Relaxed structures from a DFT study of a Si dangling bond (backed by two Si and one O) near the interface of HfO2/nitrided SiO2 on Si(001)

They can include metastable forms and reference structures, such as a clean host or a free molecule. Learned potentials proposed many of the starting structures, and made any amorphous part.

A periodic cell (H3Hf33N8O122Si124, charge -1), relaxed in HSE06:
290
Lattice="10.8885 0 0 0 10.8885 0 0.129 1.8907 38.3862" pbc="T T T"
O 0.238 6.117 0.024
O 2.22 8.247 0.047
Si 6.526 1.247 0.309
Si 1.679 2.23 0.281
Si 9.156 9.761 0.344
Si 9.967 4.99 0.382
Si 7.026 7.468 0.354
Si 3.859 4.43 0.533
Si 4.716 10.554 0.451
Si 1.22 7.168 0.831
Si 2.821 0.567 1.546
Si 5.551 3.138 1.529
Si 0.068 3.271 1.66
Si 8.244 5.96 1.669
Si 5.494 8.689 1.676
Si 8.132 0.415 1.784
Si 10.77 8.75 1.791
Si 2.738 5.868 1.995
Si 4.131 1.885 3.013
Si 9.567 1.871 2.985
Si 6.866 4.54 2.951
Si 1.418 10.108 2.961
Si 9.475 7.334 3.149
Si 4.152 7.352 3.099
Si 1.337 4.507 3.23
Si 6.814 9.951 3.167
Si 0.067 0.544 4.369
Si 5.436 0.494 4.413
Si 8.206 3.22 4.37
Si 5.536 5.938 4.377
Si 2.737 8.72 4.385
Si 2.785 3.18 4.473
Si 10.869 5.956 4.474
Si 8.164 8.651 4.537
Si 6.832 1.861 5.734
Si 1.4 1.843 5.818
Si 4.147 4.599 5.75
Si 9.521 4.573 5.805
Si 1.395 7.334 5.758
Si 6.826 7.272 5.849
Si 4.085 10.043 5.797
Si 9.589 10.056 5.753
Si 8.201 0.513 7.096
Si 5.485 3.221 7.109
Si 2.773 5.96 7.097
Si 0.028 8.68 7.118
Si 2.742 0.489 7.186
Si 0.03 3.228 7.151
Si 8.195 5.928 7.194
Si 5.449 8.668 7.153
Si 4.119 1.886 8.504
Si 9.531 1.858 8.488
Si 1.415 4.61 8.481
Si 6.807 4.57 8.504
Si 4.104 7.293 8.503
Si 9.598 7.302 8.513
Si 1.364 10.009 8.506
Si 6.848 10.049 8.482
Si 10.897 0.5 9.837
Si 8.187 3.241 9.839
Si 2.704 8.62 9.833
Si 8.2 8.659 9.831
Si 5.491 0.53 9.858
Si 2.762 3.262 9.865
Si 5.448 5.915 9.866
Si 0.097 5.959 9.892
Si 4.06 10.007 11.104
Si 1.355 1.898 11.167
Si 6.808 1.96 11.236
Si 9.593 4.564 11.181
Si 6.857 7.26 11.176
Si 9.576 9.991 11.197
Si 4.083 4.62 11.299
Si 1.477 7.266 11.33
Si 5.371 8.579 12.413
Si 2.742 11.418 12.436
Si 8.213 11.434 12.442
Si 8.274 5.928 12.542
Si 0.06 3.264 12.597
Si 0.069 8.64 12.594
Si 5.425 3.294 12.68
Si 2.805 5.92 12.825
Si 6.694 10.087 13.536
Si 9.561 1.816 13.868
Si 3.894 1.952 13.89
Si 1.433 10.064 13.851
Si 6.873 4.699 14.011
Si 9.647 7.254 13.974
Si 1.435 4.469 14.146
Si 4.3 7.315 14.154
Si 7.825 8.488 14.694
Si 5.152 11.197 14.904
Si 8.373 3.346 15.175
Si 3.021 8.994 15.197
Si 0.222 11.541 15.211
Si 6.476 6.707 15.305
Si 10.634 5.563 15.443
O 9.494 4.424 15.596
O 4.143 10.111 15.599
Si 2.504 2.891 15.661
O 1.25 1.732 15.841
H 7.972 9.119 16.017
O 5.971 0.956 16.124
O 10.33 10.697 16.39
O 7.821 2.734 16.588
O 2.281 8.546 16.593
O 7.231 6.737 16.87
O 10.824 5.867 17.068
Si 6.986 1.501 17.204
Si 9.39 10.388 17.646
O 7.985 11.183 17.595
O 4.459 7.816 17.823
O 9.225 8.753 17.806
O 2.305 6.263 17.868
Si 2.831 7.783 17.912
Si 7.953 7.736 17.972
O 6.053 2.029 18.419
Si 0.868 5.686 18.371
O 6.808 8.76 18.468
O 1.38 4.169 18.813
O 4.205 3.979 18.892
O 10.095 11.015 18.98
Si 5.418 8.232 19.055
Si 5.629 3.305 19.277
O 8.276 6.736 19.271
N 2.402 8.347 19.432
N 6.881 4.344 19.583
Si 2.775 4.221 19.655
O 0.255 6.413 19.71
O 2.73 11.085 19.829
O 5.716 6.895 19.938
Si 7.017 5.939 20.043
O 4.825 9.424 19.957
Si 3.226 9.588 20.207
O 8.403 1.925 20.299
Si 9.583 11.761 20.301
O 2.752 5.493 20.63
O 2.837 2.878 20.672
O 0.079 1.693 20.894
O 5.482 2.686 20.898
O 9.781 4.237 21.084
Hf 1.793 7.307 21.164
Hf 7.735 3.547 21.413
Hf 9.744 6.351 21.441
O 9.386 10.613 21.411
N 7.591 5.717 21.647
O 10.768 8.284 21.567
Hf 1.942 11.546 21.554
Si 4.085 2.764 21.717
N 2.687 9.455 21.841
Si 10.597 3.041 21.852
O 8.335 8.228 21.95
Si 9.582 9.219 22.156
O 0.628 5.922 22.289
O 3.61 1.405 22.481
O 1.061 3.35 22.611
O 9.333 2.517 22.724
O 4.085 3.979 22.786
O 2.984 6.784 22.835
O 5.491 8.175 23.04
Hf 7.132 7.146 23.227
Hf 2.155 4.981 23.344
O 7.009 3.416 23.376
O 1.374 11.323 23.488
O 9.209 6.354 23.642
Hf 3.657 8.551 23.642
O 9.703 9.605 23.733
O 1.458 8.384 24.293
Hf 8.365 2.314 24.522
Hf 5.349 4.134 24.526
Hf 3.072 1.278 24.571
O 4.942 2.124 24.621
O 6.384 5.89 24.748
O 7.111 11.579 24.748
O 1.092 5.658 24.939
Hf 0.572 10.005 24.923
O 3.596 10.286 25.023
O 2.052 3.009 25.057
O 3.605 4.918 25.113
O 7.504 8.305 25.051
O 9.82 11.843 25.066
O 9.909 3.663 25.173
Hf 9.949 5.655 25.307
Hf 8.319 10.104 25.328
O 3.748 7.66 25.479
Hf 0.333 2.297 25.951
Hf 1.954 7.235 25.971
O 1.499 11.503 25.997
O 9.956 9.481 26.267
O 7.713 2.592 26.42
Hf 5.779 1.424 26.459
Hf 6.921 6.866 26.52
O 5.331 3.607 26.605
O 8.505 5.765 26.606
O 3.66 1.617 26.689
O 1.441 9.071 26.739
Hf 3.22 3.787 26.816
O 10.884 6.695 27.019
Hf 3.069 10.4 27.178
O 5.591 8.192 27.329
O 7.707 10.9 27.264
O 5.104 10.638 27.535
O 10.239 1.814 27.618
O 1.398 3.258 27.585
O 2.627 5.941 27.613
O 5.862 5.774 27.924
O 8.108 8.228 27.986
Hf 10.1 8.489 27.968
Hf 8.297 1.83 28.24
O 6.223 1.958 28.406
Hf 6.576 9.557 28.52
Hf 4.401 7.176 28.615
O 3.095 8.797 28.627
O 1.925 11.229 28.658
O 3.885 3.825 28.827
Hf 5.933 3.917 28.788
Hf 0.902 5.726 28.833
Hf 0.731 1.976 29.184
O 7.923 3.601 29.326
O 0.563 7.665 29.327
O 10.325 10.015 29.251
O 10.705 4.079 29.521
O 5.627 8.31 29.825
Hf 1.529 9.591 29.916
O 9.526 1.699 29.956
O 2.06 5.667 30.331
O 4.632 6.063 30.333
O 7.372 10.484 30.266
O 1.99 2.871 30.6
Hf 3.42 4.376 30.78
O 5.513 3.576 30.875
Hf 9.302 3.679 30.898
O 0.835 11.612 30.927
O 8.824 5.577 31.147
O 3.002 9.803 31.165
Hf 9.724 10.922 31.19
O 0.166 9.265 31.625
Hf 5.489 7.471 31.719
Si 6.702 10.668 31.837
N 5.548 11.952 32.047
Si 6.032 2.663 32.139
O 7.711 2.769 32.3
Hf 1.178 2.271 32.388
O 0.151 4.118 32.353
N 5.716 9.389 32.364
Si 8.48 6.385 32.506
O 9.122 7.89 32.539
N 10.098 1.75 32.562
O 6.906 6.493 32.629
O 0.544 6.674 32.623
Hf 4.001 10.47 32.636
N 8.168 10.983 32.644
Si 10.717 8.134 32.719
O 3.08 3.867 32.8
O 4.021 6.975 32.902
Si 8.579 12.488 33.279
Si 10.88 5.351 33.387
O 5.559 3.436 33.485
O 2.588 12.053 33.481
O 9.285 5.575 33.678
O 2.947 9.499 34.009
Si 4.131 3.881 34.063
O 0.34 8.679 34.145
Si 3.98 6.809 34.498
O 0.704 5.039 34.809
Si 1.832 8.64 34.774
O 8.289 1.888 34.865
O 1.037 2.513 34.865
O 4.248 5.261 34.851
Si 2.492 1.749 35.01
O 2.485 7.177 35.002
O 3.664 2.818 35.195
O 5.141 7.688 35.24
Si 0.436 3.776 35.786
O 9.739 3.689 35.997
O 1.6 9.269 36.228
O 2.539 11.658 36.246
Si 8.672 2.51 36.334
Si 5.139 8.333 36.721
O 4.24 9.683 36.664
Si 2.729 10.191 36.887
O 7.385 3.083 37.16
O 1.215 3.72 37.178
O 6.579 8.732 37.325
O 9.541 12.376 37.267
H 4.604 12.09 37.423
H 9.586 6.369 37.469
O 4.477 7.231 37.675
O 2.916 5.257 38.299
O 8.252 10.473 38.284

A periodic cell (H4Hf33N8O122Si124), relaxed in r2SCAN:
291
Lattice="10.8885 0 0 0 10.8885 0 0.129 1.8907 38.3862" pbc="T T T"
O 0.249 6.114 -0.003
O 2.253 8.24 0.039
Si 1.679 2.24 0.249
Si 6.532 1.261 0.29
Si 9.971 4.989 0.349
Si 7.027 7.475 0.322
Si 9.163 9.773 0.326
Si 4.724 10.563 0.414
Si 3.86 4.449 0.502
Si 1.231 7.169 0.805
Si 2.823 0.57 1.508
Si 5.552 3.155 1.501
Si 0.068 3.272 1.637
Si 8.247 5.964 1.636
Si 5.491 8.693 1.645
Si 8.132 0.422 1.77
Si 10.777 8.751 1.763
Si 2.738 5.869 1.98
Si 6.868 4.55 2.927
Si 1.422 10.113 2.933
Si 4.13 1.892 2.982
Si 9.568 1.876 2.967
Si 9.478 7.337 3.121
Si 4.152 7.357 3.076
Si 6.811 9.953 3.144
Si 1.335 4.507 3.21
Si 0.07 0.545 4.347
Si 5.434 0.501 4.388
Si 8.205 3.226 4.35
Si 5.536 5.944 4.356
Si 2.738 8.726 4.364
Si 2.785 3.181 4.454
Si 10.869 5.959 4.454
Si 8.165 8.653 4.513
Si 6.831 1.865 5.714
Si 4.148 4.602 5.733
Si 1.395 7.339 5.738
Si 9.589 10.058 5.733
Si 1.4 1.844 5.8
Si 9.521 4.577 5.787
Si 6.828 7.277 5.83
Si 4.085 10.05 5.777
Si 8.2 0.515 7.079
Si 0.03 3.231 7.133
Si 5.487 3.225 7.096
Si 2.772 5.965 7.08
Si 0.027 8.682 7.104
Si 5.45 8.675 7.135
Si 2.742 0.491 7.17
Si 8.195 5.932 7.178
Si 4.118 1.888 8.489
Si 9.53 1.861 8.472
Si 1.414 4.613 8.465
Si 6.811 4.575 8.492
Si 4.105 7.3 8.487
Si 9.594 7.306 8.502
Si 1.363 10.012 8.492
Si 6.85 10.05 8.47
Si 5.491 0.533 9.844
Si 10.89 0.499 9.824
Si 8.19 3.244 9.831
Si 2.705 8.623 9.822
Si 8.199 8.659 9.828
Si 2.761 3.267 9.852
Si 5.454 5.926 9.854
Si 0.095 5.96 9.878
Si 1.348 1.901 11.15
Si 4.069 10.003 11.095
Si 6.814 1.958 11.223
Si 9.589 4.574 11.179
Si 6.855 7.264 11.181
Si 9.575 9.992 11.193
Si 4.085 4.63 11.283
Si 1.47 7.272 11.315
Si 5.367 8.579 12.427
Si 2.714 11.393 12.411
Si 8.21 11.432 12.442
Si 10.921 3.244 12.589
Si 8.272 5.929 12.557
Si 0.066 8.637 12.594
Si 5.454 3.328 12.662
Si 2.831 5.954 12.809
Si 6.707 10.076 13.545
Si 3.978 1.879 13.811
Si 9.541 1.807 13.887
Si 1.438 10.047 13.857
Si 6.879 4.705 14.045
Si 9.637 7.272 13.99
Si 1.361 4.571 14.099
Si 4.306 7.323 14.187
Si 7.826 8.5 14.732
Si 5.194 11.168 14.938
Si 8.368 3.338 15.211
Si 3.025 9 15.229
Si 0.21 11.516 15.201
Si 2.415 2.838 15.296
Si 6.49 6.709 15.354
Si 10.593 5.604 15.489
O 9.506 4.414 15.599
O 4.153 10.12 15.635
O 1.275 1.735 15.788
H 7.985 9.149 16.039
O 5.977 1.018 16.123
O 10.363 10.698 16.413
H 3.106 3.329 16.51
O 7.851 2.738 16.639
O 2.271 8.576 16.616
O 7.269 6.717 16.896
O 10.792 5.877 17.102
Si 7.005 1.498 17.238
O 7.99 11.153 17.572
Si 9.406 10.374 17.666
O 2.29 6.268 17.82
O 4.461 7.812 17.819
O 9.247 8.739 17.816
Si 2.829 7.783 17.927
Si 7.977 7.721 18.018
O 6.061 2 18.448
Si 0.874 5.689 18.393
O 6.816 8.75 18.471
O 1.406 4.161 18.781
O 4.212 3.944 18.863
O 10.1 11.018 18.988
Si 5.419 8.225 19.063
Si 5.641 3.294 19.299
O 8.292 6.726 19.31
N 2.398 8.334 19.444
N 6.892 4.335 19.581
Si 2.791 4.215 19.651
O 0.265 6.4 19.73
O 2.718 11.077 19.834
O 5.719 6.884 19.939
O 4.822 9.423 19.953
Si 7.019 5.924 20.07
Si 3.219 9.58 20.221
O 8.39 1.911 20.297
Si 9.584 11.758 20.319
O 2.786 5.52 20.575
O 2.841 2.887 20.676
O 0.08 1.694 20.896
O 5.481 2.688 20.916
O 9.784 4.23 21.096
Hf 1.805 7.284 21.195
Hf 7.738 3.534 21.444
O 9.398 10.6 21.419
Hf 9.746 6.337 21.492
O 10.774 8.265 21.586
Hf 1.932 11.538 21.573
Si 4.08 2.764 21.737
N 7.579 5.698 21.675
Si 10.602 3.034 21.87
N 2.687 9.441 21.856
O 8.333 8.216 21.959
Si 9.585 9.205 22.171
O 0.643 5.892 22.309
O 3.602 1.398 22.488
O 1.074 3.328 22.623
O 9.33 2.504 22.732
O 4.078 3.98 22.803
O 2.99 6.752 22.859
O 5.482 8.17 23.033
Hf 7.119 7.145 23.246
O 7.006 3.406 23.392
Hf 2.15 4.95 23.41
O 1.356 11.311 23.493
O 9.223 6.345 23.655
Hf 3.65 8.539 23.66
O 9.7 9.592 23.747
O 1.448 8.37 24.298
Hf 8.364 2.308 24.548
Hf 5.348 4.13 24.546
Hf 3.066 1.276 24.581
O 4.937 2.116 24.621
O 6.382 5.884 24.757
O 7.102 11.574 24.751
Hf 0.565 9.997 24.937
O 2.042 3.018 25.049
O 1.085 5.648 24.98
O 3.587 10.278 25.023
O 3.607 4.923 25.139
O 7.505 8.294 25.052
O 9.817 11.836 25.074
O 9.912 3.661 25.18
Hf 9.941 5.65 25.341
Hf 8.312 10.098 25.334
O 3.746 7.651 25.496
Hf 0.326 2.292 25.973
Hf 1.946 7.238 25.992
O 1.494 11.504 26.003
O 9.948 9.489 26.287
O 7.723 2.568 26.449
Hf 5.781 1.416 26.466
Hf 6.92 6.857 26.535
O 5.335 3.595 26.611
O 8.489 5.729 26.631
O 3.656 1.619 26.694
O 1.434 9.075 26.746
Hf 3.215 3.78 26.836
O 10.869 6.71 27.038
Hf 3.063 10.401 27.186
O 5.582 8.19 27.317
O 7.704 10.884 27.264
O 5.097 10.635 27.536
O 10.222 1.8 27.639
O 1.399 3.234 27.592
O 2.626 5.944 27.63
O 5.845 5.766 27.914
O 8.099 8.21 27.996
Hf 10.086 8.503 27.99
Hf 8.29 1.786 28.283
O 6.211 1.947 28.422
Hf 6.566 9.551 28.519
Hf 4.389 7.176 28.604
O 3.088 8.798 28.622
O 1.923 11.239 28.659
O 3.874 3.809 28.837
Hf 5.923 3.912 28.787
Hf 0.907 5.758 28.854
Hf 0.728 1.974 29.202
O 7.921 3.615 29.292
O 0.564 7.69 29.35
O 10.311 10.04 29.261
O 10.688 4.13 29.488
O 5.61 8.317 29.822
Hf 1.533 9.601 29.925
O 9.54 1.731 30.016
O 7.348 10.514 30.238
O 4.622 6.06 30.319
O 2.053 5.673 30.366
O 1.962 2.894 30.604
Hf 9.266 3.764 30.832
Hf 3.417 4.376 30.795
O 5.546 3.598 30.878
O 0.863 11.602 30.934
O 8.782 5.649 31.099
O 3.024 9.796 31.151
Hf 9.742 10.914 31.231
O 0.189 9.263 31.637
Hf 5.452 7.478 31.714
Si 6.688 10.679 31.819
N 5.549 11.974 32.046
Si 6.071 2.678 32.14
O 7.767 2.764 32.294
O 10.967 4.075 32.335
Hf 1.168 2.243 32.408
N 5.708 9.394 32.354
Si 8.446 6.42 32.49
O 9.107 7.918 32.532
O 6.871 6.509 32.634
O 0.516 6.651 32.573
Hf 3.997 10.48 32.635
N 8.149 10.97 32.635
Si 10.712 8.121 32.711
N 10.166 12.488 32.7
O 3.102 3.871 32.809
O 3.982 6.959 32.892
Si 8.598 12.45 33.302
Si 10.844 5.336 33.35
O 5.604 3.46 33.487
O 2.616 12.052 33.485
O 9.25 5.579 33.642
O 2.928 9.484 33.984
Si 4.166 3.885 34.065
O 0.325 8.627 34.155
Si 3.974 6.805 34.492
O 1.07 2.537 34.845
O 0.691 5.054 34.767
Si 1.823 8.628 34.773
O 8.252 1.871 34.876
O 4.265 5.264 34.864
Si 2.52 1.762 35.008
O 2.488 7.172 35.028
O 3.709 2.813 35.199
O 5.144 7.7 35.207
Si 0.438 3.791 35.749
O 9.738 3.691 35.95
O 1.595 9.286 36.219
Si 8.675 2.518 36.317
O 2.527 11.684 36.26
O 4.248 9.711 36.621
Si 5.139 8.354 36.683
Si 2.733 10.205 36.869
O 7.395 3.105 37.15
O 1.208 3.744 37.15
O 6.585 8.743 37.292
O 9.558 12.4 37.26
H 9.594 6.363 37.437
H 4.629 12.099 37.384
O 4.462 7.267 37.65
O 2.918 5.271 38.272
O 8.252 10.488 38.262
